Computed properties of Rb5NaSe3 (P-62m)

The formula and the starting structure were drawn at random, so another structure may well be more stable.

VASP relaxed the cell in PBE, with PBE PAW potentials (Na_pv, Se, Rb_sv), a 450 eV cutoff, Gaussian smearing of 0.02 eV. That geometry also served for the hybrid HSE06 (VASP). A copy was also relaxed with the machine-learned potential PET-MAD-S 1.6.

Computing times, on virtual CPUs of a shared server
Method | k-points | One run
PBE (VASP) | 3×3×5 | 2.2 min on 1 CPU
r2SCAN (VASP) | 3×3×5 | 6.3 min on 1 CPU
HSE06 (VASP) | 2×2×3 | 6.2 min on 2 CPUs
PET-MAD-S 1.6 | n/a | under 1 s on 1 CPU
One run is the wall time to compute the 9-atom cell from scratch, at fixed geometry with those k-points, plus any analysis of its bands, orbitals and charges, which differs between methods.

A machine-learned potential finds that this structure, once disturbed, distorts and gains at least 111 meV per atom.

The crystal is hexagonal (P-62m). Its primitive cell in JSON:
{"lattice_angstrom": [[9.3624, 0.0, 0.0], [-4.6812, 8.1081, 0.0], [0.0, 0.0, 5.0594]], "species": ["Na", "Se", "Se", "Se", "Rb", "Rb", "Rb", "Rb", "Rb"], "fractional": [[0.0, 0.0, 0.0], [0.2963, 0.2963, 0.0], [0.7037, 0.0, 0.0], [0.0, 0.7037, 0.0], [0.7183, 0.7183, 0.5], [0.0, 0.2817, 0.5], [0.3333, 0.6667, 0.0], [0.6667, 0.3333, 0.0], [0.2817, 0.0, 0.5]]}

Method | Band gap (eV) | Formation energy (eV/atom) | Volume per atom (Å³) | Harmonic-mean electron mass (m_e)
PBE | 1.08 | −0.924 | 42.67 | 0.264
HSE06 | 1.88 | n/a | n/a | n/a
PET-MAD-S 1.6 | n/a | −1.116 | 40.67 | n/a

In PBE the gap is direct; the valence edge is mainly Se p; the conduction edge is mainly Rb s and Se s.

At 0 K, PET-MAD-S 1.6 finds a vibration that is very soft or unstable.